Relaxed structures from a DFT study of these cases:
- a single Mo adatom on hydroxylated α-Al2O3(0001), with 15.3 bridging OH per nm²
- a 2-atom Mo cluster on hydroxylated α-Al2O3(0001), with 15.3 bridging OH per nm²
- a 3-atom Mo cluster on hydroxylated α-Al2O3(0001), with 15.3 bridging OH per nm²
- a 4-atom Mo cluster on hydroxylated α-Al2O3(0001), with 15.3 bridging OH per nm²
- a 5-atom Mo cluster on hydroxylated α-Al2O3(0001), with 15.3 bridging OH per nm²
- a 6-atom Mo cluster on hydroxylated α-Al2O3(0001), with 15.3 bridging OH per nm²

They can include metastable forms and reference structures, such as a clean host or a free molecule. Learned potentials proposed many of the starting structures, and made any amorphous part.

A slab (Al49H21MoO84, net moment 6 μB), relaxed in r2SCAN+rVV10 with the first 35 atoms held:
155
Lattice="12.5758 0 0 -6.2879 10.891 0 0 0 26" pbc="T T F"
Al 0.001 0 2
Al 8.085 1.556 2
Al 3.594 3.112 2
Al -0.897 4.668 2
Al 7.187 6.224 2
Al 2.696 7.78 2
Al -1.796 9.336 2
O 11.002 0.59 2.137
O 1.299 1.069 2.137
O 3.871 1.453 2.137
O 6.511 2.146 2.137
O 9.383 2.625 2.137
O -0.621 3.009 2.137
O 2.019 3.702 2.137
O 4.892 4.181 2.137
O 7.464 4.565 2.137
O -2.472 5.258 2.137
O 0.401 5.737 2.137
O 2.972 6.121 2.137
O 5.612 6.814 2.137
O -4.091 7.293 2.137
O -1.519 7.677 2.137
O 1.121 8.369 2.137
O 3.994 8.848 2.137
O 6.565 9.233 2.137
O -3.37 9.925 2.137
O -0.498 10.404 2.137
O 2.074 10.788 2.137
Al 5.39 1.038 3.002
Al 0.899 2.594 3.002
Al 8.984 4.149 3.002
Al 4.492 5.705 3.002
Al 0.001 7.261 3.002
Al -4.49 8.817 3.002
Al 3.594 10.373 3.002
Al 2.695 0.519 3.282
Al 10.781 2.075 3.28
Al 6.288 3.632 3.28
Al 1.797 5.187 3.281
Al -2.694 6.743 3.281
Al 5.391 8.299 3.281
Al 0.899 9.853 3.281
O 4.276 0.066 4.282
O 6.788 0.561 4.279
O 9.598 0.933 4.278
O -0.215 1.621 4.28
O 2.298 2.115 4.277
O 5.107 2.489 4.28
O 7.868 3.177 4.281
O 10.381 3.67 4.278
O 0.614 4.044 4.278
O 3.377 4.733 4.279
O 5.891 5.227 4.278
O 8.698 5.599 4.28
O -1.115 6.289 4.28
O 1.398 6.783 4.278
O 4.207 7.156 4.279
O 6.971 7.845 4.28
O -3.092 8.338 4.279
O -0.284 8.713 4.279
O 2.479 9.401 4.28
O 4.992 9.894 4.278
O -4.774 10.268 4.278
Al 8.087 1.555 5.145
Al 3.593 3.111 5.149
Al -0.897 4.667 5.152
Al 7.186 6.223 5.151
Al 2.695 7.778 5.152
Al -1.795 9.334 5.153
Al -6.285 10.889 5.152
Al 5.387 1.038 5.614
Al 0.896 2.593 5.612
Al 8.982 4.151 5.609
Al 4.487 5.709 5.61
Al -0.003 7.261 5.612
Al -4.493 8.817 5.613
Al 3.594 10.371 5.611
O 8.357 0.119 6.46
O 11.188 0.477 6.465
O 1.114 0.964 6.466
O 3.87 1.678 6.465
O 6.695 2.037 6.478
O 9.196 2.519 6.468
O -0.623 3.232 6.463
O 2.202 3.589 6.465
O 4.702 4.076 6.461
O 7.461 4.783 6.468
O -2.289 5.145 6.467
O 0.213 5.631 6.465
O 2.97 6.345 6.463
O 5.798 6.702 6.464
O 8.299 7.184 6.467
O -1.52 7.901 6.465
O 1.304 8.257 6.466
O 3.807 8.743 6.466
O 6.564 9.455 6.463
O -3.186 9.813 6.468
O -0.683 10.301 6.468
Al 2.697 0.517 7.392
Al 10.789 2.072 7.388
Al 6.275 3.635 7.381
Al 1.797 5.185 7.389
Al -2.691 6.741 7.391
Al 5.391 8.296 7.389
Al 0.897 9.849 7.388
Al 12.556 0.018 7.723
Al 8.075 1.56 7.707
Al 3.566 3.13 7.719
Al -0.919 4.688 7.724
Al 7.168 6.247 7.723
Al 2.672 7.798 7.723
Al -1.82 9.355 7.726
O 6.947 0.454 8.619
O 9.612 1.094 8.557
O -0.424 1.54 8.625
O 2.446 2 8.609
O 5.114 2.667 8.575
O 7.7 3.108 8.629
O -2.053 3.557 8.601
H 8.45 3.734 8.581
O 0.621 4.209 8.566
O 3.169 4.653 8.623
O 6.029 5.115 8.589
H 3.918 5.273 8.642
O 8.706 5.76 8.565
O -1.322 6.207 8.627
O 1.544 6.668 8.605
O 4.213 7.324 8.568
O 6.762 7.763 8.627
O -2.947 8.221 8.605
O -0.277 8.886 8.569
O 2.27 9.322 8.623
O 5.139 9.78 8.607
H 3.027 9.932 8.645
O -4.768 10.434 8.568
O -2.221 10.876 8.629
H 4.819 0.599 8.665
H 0.327 2.157 8.655
H -0.569 6.821 8.655
H 7.514 8.379 8.655
H 7.337 0.149 9.443
H 2.825 1.725 9.447
H 1.918 6.393 9.445
H -2.58 7.947 9.449
H 5.518 9.503 9.445
H 9.804 1.283 9.477
H 5.217 2.954 9.488
H -1.701 3.287 9.453
H 0.791 4.446 9.477
H 6.32 4.898 9.481
H 8.875 5.979 9.481
H 4.377 7.573 9.477
H -0.111 9.127 9.48
H -4.599 10.68 9.477
Mo 7.53 2.832 11.082

A slab (Al49H21MoO84, net moment 6 μB), relaxed in r2SCAN+rVV10 with the first 35 atoms held:
155
Lattice="12.5758 0 0 -6.2879 10.891 0 0 0 26" pbc="T T F"
Al 0.001 0 2
Al 8.085 1.556 2
Al 3.594 3.112 2
Al -0.897 4.668 2
Al 7.187 6.224 2
Al 2.696 7.78 2
Al -1.796 9.336 2
O 11.002 0.59 2.137
O 1.299 1.069 2.137
O 3.871 1.453 2.137
O 6.511 2.146 2.137
O 9.383 2.625 2.137
O -0.621 3.009 2.137
O 2.019 3.702 2.137
O 4.892 4.181 2.137
O 7.464 4.565 2.137
O -2.472 5.258 2.137
O 0.401 5.737 2.137
O 2.972 6.121 2.137
O 5.612 6.814 2.137
O -4.091 7.293 2.137
O -1.519 7.677 2.137
O 1.121 8.369 2.137
O 3.994 8.848 2.137
O 6.565 9.233 2.137
O -3.37 9.925 2.137
O -0.498 10.404 2.137
O 2.074 10.788 2.137
Al 5.39 1.038 3.002
Al 0.899 2.594 3.002
Al 8.984 4.149 3.002
Al 4.492 5.705 3.002
Al 0.001 7.261 3.002
Al -4.49 8.817 3.002
Al 3.594 10.373 3.002
Al 2.695 0.519 3.281
Al 10.781 2.075 3.28
Al 6.288 3.632 3.28
Al 1.797 5.187 3.28
Al -2.694 6.743 3.281
Al 5.39 8.299 3.28
Al 0.898 9.853 3.28
O 4.276 0.066 4.281
O 6.788 0.561 4.279
O 9.598 0.933 4.278
O -0.215 1.621 4.28
O 2.298 2.115 4.277
O 5.107 2.489 4.28
O 7.868 3.176 4.282
O 10.381 3.67 4.278
O 0.614 4.044 4.278
O 3.377 4.733 4.279
O 5.891 5.227 4.277
O 8.698 5.599 4.28
O -1.115 6.289 4.28
O 1.398 6.783 4.277
O 4.207 7.156 4.278
O 6.971 7.845 4.28
O -3.092 8.338 4.278
O -0.284 8.713 4.279
O 2.479 9.401 4.28
O 4.992 9.895 4.277
O -4.774 10.268 4.278
Al 8.088 1.554 5.145
Al 3.593 3.111 5.149
Al -0.896 4.666 5.152
Al 7.186 6.224 5.151
Al 2.695 7.778 5.152
Al -1.796 9.334 5.154
Al -6.285 10.889 5.152
Al 5.386 1.038 5.613
Al 0.896 2.593 5.611
Al 8.981 4.151 5.609
Al 4.488 5.709 5.61
Al -0.003 7.261 5.611
Al -4.493 8.817 5.613
Al 3.594 10.371 5.61
O 8.358 0.12 6.459
O 11.188 0.477 6.464
O 1.114 0.963 6.466
O 3.87 1.678 6.466
O 6.694 2.036 6.481
O 9.196 2.518 6.467
O -0.623 3.232 6.462
O 2.202 3.589 6.465
O 4.703 4.077 6.461
O 7.461 4.783 6.468
O -2.289 5.145 6.467
O 0.213 5.631 6.465
O 2.969 6.345 6.463
O 5.797 6.702 6.464
O 8.299 7.184 6.466
O -1.52 7.901 6.464
O 1.303 8.257 6.467
O 3.807 8.743 6.465
O 6.564 9.455 6.463
O -3.186 9.813 6.468
O -0.683 10.301 6.468
Al 2.696 0.516 7.393
Al 10.789 2.073 7.388
Al 6.275 3.636 7.382
Al 1.796 5.184 7.39
Al -2.691 6.741 7.392
Al 5.391 8.296 7.39
Al 0.897 9.849 7.386
Al 12.556 0.018 7.723
Al 8.075 1.56 7.707
Al 3.566 3.129 7.717
Al -0.919 4.688 7.724
Al 7.168 6.246 7.723
Al 2.672 7.797 7.723
Al -1.819 9.355 7.726
O 6.951 0.453 8.623
O 9.613 1.094 8.556
O -0.423 1.54 8.625
O 2.446 1.999 8.608
O 5.112 2.669 8.58
O 7.699 3.108 8.629
O -2.053 3.556 8.601
H 8.45 3.734 8.59
O 0.621 4.209 8.566
O 3.17 4.652 8.622
O 6.031 5.115 8.592
H 3.918 5.273 8.642
O 8.706 5.76 8.565
O -1.322 6.207 8.627
O 1.544 6.667 8.605
O 4.213 7.324 8.568
O 6.762 7.763 8.627
O -2.946 8.221 8.606
O -0.276 8.887 8.571
O 2.272 9.322 8.622
O 5.139 9.779 8.607
H 3.031 9.93 8.642
O -4.768 10.433 8.568
O -2.222 10.875 8.629
H 4.817 0.599 8.671
H 0.329 2.156 8.656
H -0.568 6.821 8.656
H 7.514 8.379 8.656
H 7.358 0.133 9.434
H 2.827 1.726 9.446
H 1.919 6.392 9.445
H -2.575 7.945 9.447
H 5.519 9.502 9.444
H 9.806 1.279 9.477
H 5.196 2.988 9.484
H -1.702 3.286 9.452
H 0.788 4.45 9.477
H 6.333 4.896 9.48
H 8.872 5.986 9.481
H 4.376 7.574 9.477
H -0.118 9.14 9.48
H -4.6 10.68 9.477
Mo 7.486 2.759 11.063

A slab (Al49H21MoO84, net moment 4 μB), relaxed in r2SCAN+rVV10 with the first 35 atoms held:
155
Lattice="12.5758 0 0 -6.2879 10.891 0 0 0 26" pbc="T T F"
Al 0.001 0 2
Al 8.085 1.556 2
Al 3.594 3.112 2
Al -0.897 4.668 2
Al 7.187 6.224 2
Al 2.696 7.78 2
Al -1.796 9.336 2
O 11.002 0.59 2.137
O 1.299 1.069 2.137
O 3.871 1.453 2.137
O 6.511 2.146 2.137
O 9.383 2.625 2.137
O -0.621 3.009 2.137
O 2.019 3.702 2.137
O 4.892 4.181 2.137
O 7.464 4.565 2.137
O -2.472 5.258 2.137
O 0.401 5.737 2.137
O 2.972 6.121 2.137
O 5.612 6.814 2.137
O -4.091 7.293 2.137
O -1.519 7.677 2.137
O 1.121 8.369 2.137
O 3.994 8.848 2.137
O 6.565 9.233 2.137
O -3.37 9.925 2.137
O -0.498 10.404 2.137
O 2.074 10.788 2.137
Al 5.39 1.038 3.002
Al 0.899 2.594 3.002
Al 8.984 4.149 3.002
Al 4.492 5.705 3.002
Al 0.001 7.261 3.002
Al -4.49 8.817 3.002
Al 3.594 10.373 3.002
Al 2.696 0.519 3.282
Al 10.78 2.073 3.282
Al 6.288 3.63 3.282
Al 1.799 5.186 3.281
Al -2.695 6.745 3.279
Al 5.391 8.299 3.28
Al 0.899 9.854 3.28
O 4.277 0.068 4.277
O 6.789 0.558 4.277
O 9.596 0.934 4.281
O -0.219 1.625 4.286
O 2.295 2.116 4.28
O 5.107 2.489 4.28
O 7.869 3.176 4.283
O 10.38 3.672 4.285
O 0.613 4.045 4.283
O 3.379 4.73 4.282
O 5.894 5.223 4.28
O 8.699 5.598 4.282
O -1.114 6.287 4.279
O 1.401 6.78 4.278
O 4.211 7.153 4.279
O 6.968 7.847 4.275
O -3.092 8.34 4.274
O -0.28 8.712 4.274
O 2.481 9.398 4.28
O 4.99 9.896 4.277
O -4.778 10.272 4.277
Al -0.897 4.67 5.145
Al 8.082 1.552 5.15
Al 3.595 3.107 5.155
Al 7.184 6.227 5.151
Al 2.703 7.775 5.152
Al -1.793 9.338 5.154
Al 6.286 10.89 5.158
Al 5.384 1.033 5.616
Al 0.895 2.594 5.616
Al 8.978 4.148 5.608
Al 4.494 5.699 5.616
Al 0.009 7.266 5.601
Al -4.497 8.831 5.608
Al 3.591 10.366 5.612
O 8.289 7.185 6.442
O -1.509 7.903 6.437
O 8.356 0.11 6.461
O 11.182 0.477 6.469
O 1.104 0.967 6.474
O 3.866 1.679 6.462
O 6.694 2.027 6.47
O 9.189 2.521 6.477
O -0.636 3.242 6.475
O 2.199 3.592 6.47
O 4.71 4.073 6.474
O 7.475 4.774 6.484
O -2.293 5.161 6.482
O 0.211 5.636 6.472
O 2.975 6.339 6.464
O 5.805 6.688 6.467
O 1.314 8.25 6.462
O 3.816 8.738 6.467
O 6.558 9.459 6.457
O -3.183 9.821 6.451
O -0.684 10.294 6.465
Al -2.7 6.804 7.328
Al 2.695 0.518 7.394
Al 10.769 2.068 7.374
Al 6.292 3.62 7.403
Al 1.806 5.183 7.393
Al 5.407 8.289 7.388
Al 0.894 9.83 7.392
Al 12.553 0.027 7.74
Al 8.042 1.526 7.719
Al 3.572 3.128 7.731
Al -0.909 4.703 7.709
Al 7.19 6.227 7.729
Al 2.688 7.793 7.722
Al -1.83 9.353 7.743
O -0.272 8.858 8.55
O 6.921 0.408 8.602
O 9.605 1.114 8.555
O -0.453 1.57 8.621
O 2.433 2.008 8.6
O 5.113 2.654 8.571
O 10.464 3.63 8.623
O 0.605 4.216 8.576
O 3.167 4.652 8.63
O 6.079 5.098 8.62
O 8.761 5.87 8.633
O -1.288 6.245 8.641
O 1.546 6.667 8.6
H -0.514 6.843 8.612
O 4.228 7.312 8.565
O 6.785 7.757 8.603
O -2.935 8.208 8.569
H 7.543 8.365 8.633
O 2.28 9.309 8.624
O 5.149 9.774 8.619
H 3.038 9.916 8.644
O -4.765 10.445 8.555
O -2.226 10.882 8.621
H 4.816 0.602 8.657
H 0.313 2.17 8.653
O 7.635 3.019 8.669
H 8.48 3.473 8.746
H 9.155 4.992 8.718
H 3.912 5.276 8.658
H 5.541 9.491 9.45
H 7.26 0.135 9.457
H 9.815 1.226 9.48
H 2.763 1.715 9.452
H 5.28 2.878 9.485
H -1.747 3.338 9.464
H 0.783 4.455 9.485
H 6.438 4.86 9.478
H 1.897 6.409 9.455
H 4.402 7.551 9.476
H -0.143 9.039 9.483
H -4.509 10.468 9.477
Mo -2.632 7.355 10.298
H -3.467 8.283 11.537

A slab (Al49H21MoO84, net moment 6 μB), relaxed in PBEsol with the first 35 atoms held:
155
Lattice="12.5758 0 0 -6.2879 10.891 0 0 0 26" pbc="T T F"
Al 0.001 0 2
Al 8.085 1.556 2
Al 3.594 3.112 2
Al -0.897 4.668 2
Al 7.187 6.224 2
Al 2.696 7.78 2
Al -1.796 9.336 2
O 11.002 0.59 2.137
O 1.299 1.069 2.137
O 3.871 1.453 2.137
O 6.511 2.146 2.137
O 9.383 2.625 2.137
O -0.621 3.009 2.137
O 2.019 3.702 2.137
O 4.892 4.181 2.137
O 7.464 4.565 2.137
O -2.472 5.258 2.137
O 0.401 5.737 2.137
O 2.972 6.121 2.137
O 5.612 6.814 2.137
O -4.091 7.293 2.137
O -1.519 7.677 2.137
O 1.121 8.369 2.137
O 3.994 8.848 2.137
O 6.565 9.233 2.137
O -3.37 9.925 2.137
O -0.498 10.404 2.137
O 2.074 10.788 2.137
Al 5.39 1.038 3.002
Al 0.899 2.594 3.002
Al 8.984 4.149 3.002
Al 4.492 5.705 3.002
Al 0.001 7.261 3.002
Al -4.49 8.817 3.002
Al 3.594 10.373 3.002
Al 2.695 0.519 3.293
Al 10.781 2.075 3.292
Al 6.288 3.631 3.292
Al 1.797 5.187 3.293
Al -2.694 6.743 3.293
Al 5.391 8.299 3.293
Al 0.899 9.853 3.293
O 4.275 0.068 4.291
O 6.787 0.559 4.289
O 9.601 0.933 4.288
O -0.217 1.623 4.29
O 2.296 2.113 4.287
O 5.11 2.489 4.29
O 7.866 3.179 4.291
O 10.38 3.668 4.288
O 0.617 4.044 4.287
O 3.376 4.735 4.289
O 5.889 5.224 4.288
O 8.701 5.599 4.29
O -1.116 6.29 4.29
O 1.397 6.781 4.287
O 4.21 7.156 4.288
O 6.969 7.847 4.29
O -3.094 8.336 4.288
O -0.281 8.713 4.288
O 2.477 9.403 4.29
O 4.991 9.892 4.287
O -4.772 10.267 4.288
Al 8.087 1.555 5.158
Al 3.593 3.11 5.163
Al -0.896 4.666 5.165
Al 7.186 6.223 5.165
Al 2.695 7.778 5.165
Al -1.795 9.334 5.166
Al -6.285 10.889 5.165
Al 5.386 1.038 5.626
Al 0.895 2.592 5.624
Al 8.981 4.151 5.622
Al 4.487 5.708 5.622
Al -0.004 7.261 5.624
Al -4.493 8.816 5.626
Al 3.593 10.371 5.623
O 8.357 0.12 6.477
O 11.187 0.477 6.485
O 1.113 0.963 6.484
O 3.869 1.679 6.483
O 6.696 2.037 6.499
O 9.197 2.518 6.486
O -0.624 3.233 6.48
O 2.202 3.589 6.485
O 4.701 4.076 6.48
O 7.46 4.783 6.486
O -2.288 5.145 6.486
O 0.213 5.63 6.484
O 2.969 6.346 6.48
O 5.798 6.701 6.484
O 8.299 7.183 6.485
O -1.521 7.902 6.482
O 1.304 8.257 6.486
O 3.807 8.742 6.484
O 6.563 9.456 6.481
O -3.186 9.813 6.488
O -0.684 10.301 6.487
Al 2.696 0.517 7.412
Al 10.788 2.073 7.41
Al 6.275 3.636 7.404
Al 1.796 5.185 7.41
Al -2.691 6.74 7.411
Al 5.391 8.296 7.41
Al 0.897 9.849 7.409
Al 8.074 1.561 7.734
Al 3.565 3.131 7.749
Al 12.554 0.02 7.751
Al -0.92 4.689 7.751
Al 7.165 6.247 7.752
Al 2.67 7.799 7.751
Al -1.822 9.355 7.754
O 9.615 1.078 8.588
O 2.442 1.994 8.647
O 5.118 2.651 8.603
O 10.519 3.552 8.638
H 8.467 3.756 8.616
O 0.623 4.193 8.595
O 6.025 5.109 8.627
O 8.709 5.742 8.592
O 1.539 6.662 8.643
O 4.215 7.308 8.597
O -2.951 8.215 8.643
O -0.274 8.87 8.599
O 5.136 9.774 8.644
O -4.765 10.418 8.597
O 6.944 0.449 8.657
H 4.836 0.616 8.684
O -0.418 1.55 8.658
H 0.346 2.176 8.675
O 7.707 3.116 8.666
O 3.173 4.663 8.656
H 3.937 5.289 8.663
O -1.318 6.216 8.66
H -0.551 6.838 8.675
O 6.767 7.772 8.661
H 7.532 8.397 8.675
O 2.275 9.332 8.656
H 3.045 9.95 8.665
O -2.217 10.884 8.662
H 7.394 0.111 9.452
H 9.79 1.322 9.511
H 2.881 1.681 9.456
H 5.234 2.968 9.518
H -1.649 3.244 9.465
H 0.794 4.473 9.505
H 6.373 4.851 9.503
H 8.878 5.997 9.511
H 1.974 6.348 9.453
H 4.38 7.598 9.505
H -2.524 7.901 9.457
H -0.11 9.156 9.509
H 5.574 9.459 9.453
H -4.596 10.705 9.505
Mo 7.501 2.808 11.082

A slab (Al49H21MoO84, net moment 6 μB), relaxed in rev-vdW-DF2 with the first 35 atoms held:
155
Lattice="12.5758 0 0 -6.2879 10.891 0 0 0 26" pbc="T T F"
Al 0.001 0 2
Al 8.085 1.556 2
Al 3.594 3.112 2
Al -0.897 4.668 2
Al 7.187 6.224 2
Al 2.696 7.78 2
Al -1.796 9.336 2
O 11.002 0.59 2.137
O 1.299 1.069 2.137
O 3.871 1.453 2.137
O 6.511 2.146 2.137
O 9.383 2.625 2.137
O -0.621 3.009 2.137
O 2.019 3.702 2.137
O 4.892 4.181 2.137
O 7.464 4.565 2.137
O -2.472 5.258 2.137
O 0.401 5.737 2.137
O 2.972 6.121 2.137
O 5.612 6.814 2.137
O -4.091 7.293 2.137
O -1.519 7.677 2.137
O 1.121 8.369 2.137
O 3.994 8.848 2.137
O 6.565 9.233 2.137
O -3.37 9.925 2.137
O -0.498 10.404 2.137
O 2.074 10.788 2.137
Al 5.39 1.038 3.002
Al 0.899 2.594 3.002
Al 8.984 4.149 3.002
Al 4.492 5.705 3.002
Al 0.001 7.261 3.002
Al -4.49 8.817 3.002
Al 3.594 10.373 3.002
Al 2.695 0.519 3.301
Al 10.781 2.075 3.3
Al 6.288 3.632 3.3
Al 1.797 5.187 3.3
Al -2.694 6.743 3.301
Al 5.391 8.299 3.3
Al 0.898 9.853 3.3
O 4.274 0.067 4.301
O 6.788 0.558 4.299
O 9.6 0.934 4.298
O -0.218 1.622 4.3
O 2.298 2.112 4.297
O 5.109 2.49 4.3
O 7.865 3.178 4.301
O 10.381 3.668 4.298
O 0.616 4.045 4.298
O 3.374 4.734 4.299
O 5.891 5.224 4.297
O 8.7 5.601 4.3
O -1.117 6.289 4.3
O 1.398 6.78 4.298
O 4.209 7.157 4.298
O 6.968 7.845 4.3
O -3.092 8.336 4.299
O -0.282 8.714 4.299
O 2.477 9.402 4.3
O 4.992 9.892 4.297
O -4.772 10.269 4.298
Al 8.087 1.555 5.172
Al 3.593 3.111 5.177
Al -0.896 4.666 5.179
Al 7.186 6.223 5.179
Al 2.695 7.778 5.179
Al -1.795 9.334 5.181
Al -6.285 10.889 5.179
Al 5.386 1.038 5.642
Al 0.896 2.592 5.641
Al 8.981 4.151 5.638
Al 4.487 5.708 5.639
Al -0.004 7.26 5.641
Al -4.493 8.816 5.642
Al 3.593 10.371 5.639
O 8.356 0.118 6.498
O 11.187 0.479 6.504
O 1.115 0.963 6.505
O 3.868 1.676 6.504
O 6.694 2.038 6.517
O 9.197 2.518 6.507
O -0.624 3.231 6.502
O 2.201 3.59 6.505
O 4.704 4.076 6.5
O 7.459 4.781 6.507
O -2.289 5.146 6.506
O 0.215 5.63 6.504
O 2.967 6.343 6.502
O 5.797 6.703 6.503
O 8.301 7.184 6.506
O -1.522 7.9 6.503
O 1.303 8.258 6.506
O 3.809 8.742 6.505
O 6.563 9.454 6.503
O -3.187 9.814 6.508
O -0.682 10.301 6.508
Al 2.697 0.516 7.44
Al 10.789 2.072 7.436
Al 6.276 3.635 7.431
Al 1.797 5.184 7.437
Al -2.691 6.74 7.439
Al 5.391 8.296 7.438
Al 0.898 9.848 7.436
Al 12.555 0.019 7.777
Al 8.073 1.561 7.76
Al 3.566 3.13 7.773
Al -0.92 4.688 7.777
Al 7.167 6.247 7.777
Al 2.671 7.798 7.776
Al -1.821 9.355 7.78
O 9.614 1.08 8.616
O 5.116 2.653 8.634
H 8.465 3.748 8.649
O 0.623 4.196 8.625
O 8.709 5.746 8.623
O 4.215 7.311 8.628
O -0.274 8.873 8.629
O -4.766 10.42 8.627
O 6.935 0.455 8.679
H 4.834 0.612 8.726
O -0.418 1.547 8.687
O 2.436 2 8.671
H 0.343 2.171 8.716
O 7.706 3.113 8.694
O 10.512 3.558 8.662
O 3.175 4.659 8.685
O 6.018 5.116 8.651
H 3.934 5.286 8.703
O -1.316 6.213 8.689
O 1.533 6.668 8.667
H -0.553 6.834 8.716
O 6.767 7.769 8.69
O -2.958 8.221 8.667
H 7.529 8.392 8.717
O 2.276 9.328 8.686
O 5.128 9.78 8.669
H 3.042 9.945 8.707
O -2.216 10.882 8.691
H 7.339 0.143 9.507
H 9.801 1.285 9.544
H 2.829 1.717 9.512
H -1.7 3.28 9.517
H 0.793 4.444 9.544
H 6.325 4.889 9.547
H 8.876 5.976 9.548
H 1.921 6.385 9.51
H 4.379 7.571 9.544
H -2.576 7.938 9.513
H -0.109 9.127 9.548
H 5.521 9.495 9.51
H -4.597 10.677 9.544
H 5.222 2.948 9.555
Mo 7.524 2.826 11.155

A slab (Al49H21Mo2O84), relaxed in r2SCAN+rVV10 with the first 35 atoms held:
156
Lattice="12.5758 0 0 -6.2879 10.891 0 0 0 26" pbc="T T F"
Al 0.001 0 2
Al 8.085 1.556 2
Al 3.594 3.112 2
Al -0.897 4.668 2
Al 7.187 6.224 2
Al 2.696 7.78 2
Al -1.796 9.336 2
O 11.002 0.59 2.137
O 1.299 1.069 2.137
O 3.871 1.453 2.137
O 6.511 2.146 2.137
O 9.383 2.625 2.137
O -0.621 3.009 2.137
O 2.019 3.702 2.137
O 4.892 4.181 2.137
O 7.464 4.565 2.137
O -2.472 5.258 2.137
O 0.401 5.737 2.137
O 2.972 6.121 2.137
O 5.612 6.814 2.137
O -4.091 7.293 2.137
O -1.519 7.677 2.137
O 1.121 8.369 2.137
O 3.994 8.848 2.137
O 6.565 9.233 2.137
O -3.37 9.925 2.137
O -0.498 10.404 2.137
O 2.074 10.788 2.137
Al 5.39 1.038 3.002
Al 0.899 2.594 3.002
Al 8.984 4.149 3.002
Al 4.492 5.705 3.002
Al 0.001 7.261 3.002
Al -4.49 8.817 3.002
Al 3.594 10.373 3.002
Al 2.697 0.519 3.281
Al 10.779 2.075 3.28
Al 6.288 3.631 3.282
Al 1.798 5.188 3.283
Al -2.694 6.743 3.281
Al 5.39 8.297 3.282
Al 0.899 9.854 3.282
O 4.276 0.065 4.28
O 6.789 0.559 4.277
O 9.598 0.933 4.28
O -0.217 1.622 4.28
O 2.297 2.115 4.278
O 5.106 2.488 4.279
O 7.869 3.177 4.279
O 10.383 3.67 4.279
O 0.613 4.043 4.281
O 3.376 4.732 4.281
O 5.89 5.227 4.277
O 8.699 5.6 4.278
O -1.113 6.288 4.279
O 1.4 6.783 4.279
O 4.207 7.157 4.278
O 6.971 7.844 4.279
O -3.092 8.338 4.277
O -0.283 8.712 4.279
O 2.479 9.401 4.281
O 4.991 9.898 4.279
O -4.774 10.269 4.276
Al 0.003 -0.001 5.139
Al 8.083 1.555 5.148
Al 3.596 3.11 5.154
Al -0.898 4.669 5.15
Al 7.186 6.223 5.152
Al 2.697 7.778 5.154
Al -1.794 9.333 5.153
Al 5.386 1.036 5.613
Al 0.899 2.594 5.607
Al 8.978 4.155 5.61
Al 4.489 5.705 5.613
Al -0.001 7.262 5.613
Al -4.491 8.814 5.611
Al 3.591 10.373 5.615
O 8.364 0.123 6.468
O 11.186 0.489 6.479
O 1.11 0.963 6.465
O 3.866 1.676 6.465
O 6.693 2.033 6.466
O 9.193 2.522 6.462
O -0.621 3.224 6.475
O 2.2 3.587 6.47
O 4.703 4.074 6.466
O 7.462 4.788 6.464
O -2.285 5.147 6.463
O 0.216 5.628 6.467
O 2.972 6.344 6.466
O 5.795 6.7 6.467
O 8.298 7.186 6.465
O -1.519 7.898 6.464
O 1.306 8.256 6.47
O 3.807 8.744 6.467
O 6.556 9.452 6.45
O -3.184 9.812 6.463
O -0.681 10.298 6.466
Al 2.703 0.512 7.396
Al 10.761 2.083 7.376
Al 6.286 3.63 7.389
Al 1.804 5.185 7.389
Al -2.694 6.742 7.391
Al 5.387 8.291 7.397
Al 0.901 9.851 7.392
Al 8.057 1.575 7.718
Al 3.571 3.127 7.729
Al -0.914 4.696 7.72
Al 7.163 6.245 7.723
Al 2.672 7.799 7.728
Al -1.816 9.354 7.725
Al 6.282 10.88 7.693
H 0.395 2.175 8.537
O -4.761 10.423 8.542
O 6.942 0.444 8.61
O 9.61 1.124 8.586
O -0.357 1.551 8.642
O 2.431 1.999 8.601
O 5.113 2.652 8.565
O 7.661 3.097 8.623
O -2.053 3.561 8.582
H 8.403 3.725 8.637
O 0.62 4.204 8.574
O 3.168 4.65 8.627
O 6.034 5.111 8.602
O 8.703 5.768 8.57
O -1.323 6.207 8.629
O 1.545 6.662 8.607
O 4.212 7.33 8.574
O 6.757 7.764 8.62
O -2.946 8.223 8.602
O -0.275 8.878 8.568
O 2.27 9.32 8.628
O 5.134 9.797 8.59
O -2.217 10.876 8.623
H 4.82 0.603 8.654
H 3.922 5.263 8.655
H -0.576 6.828 8.659
H 7.5 8.388 8.662
H 3.029 9.926 8.663
H 7.319 0.165 9.447
H 6.399 4.842 9.448
H 1.925 6.391 9.446
H 9.662 1.438 9.493
H 2.747 1.718 9.464
H 5.281 2.878 9.479
H -1.795 3.387 9.493
H 0.783 4.471 9.479
H 8.861 6.032 9.476
H 4.392 7.582 9.48
H -2.588 7.964 9.454
H -0.109 9.12 9.478
H 5.455 9.596 9.478
H -4.653 10.61 9.482
Mo -0.39 1.414 10.934
Mo -5.982 10.767 12.034
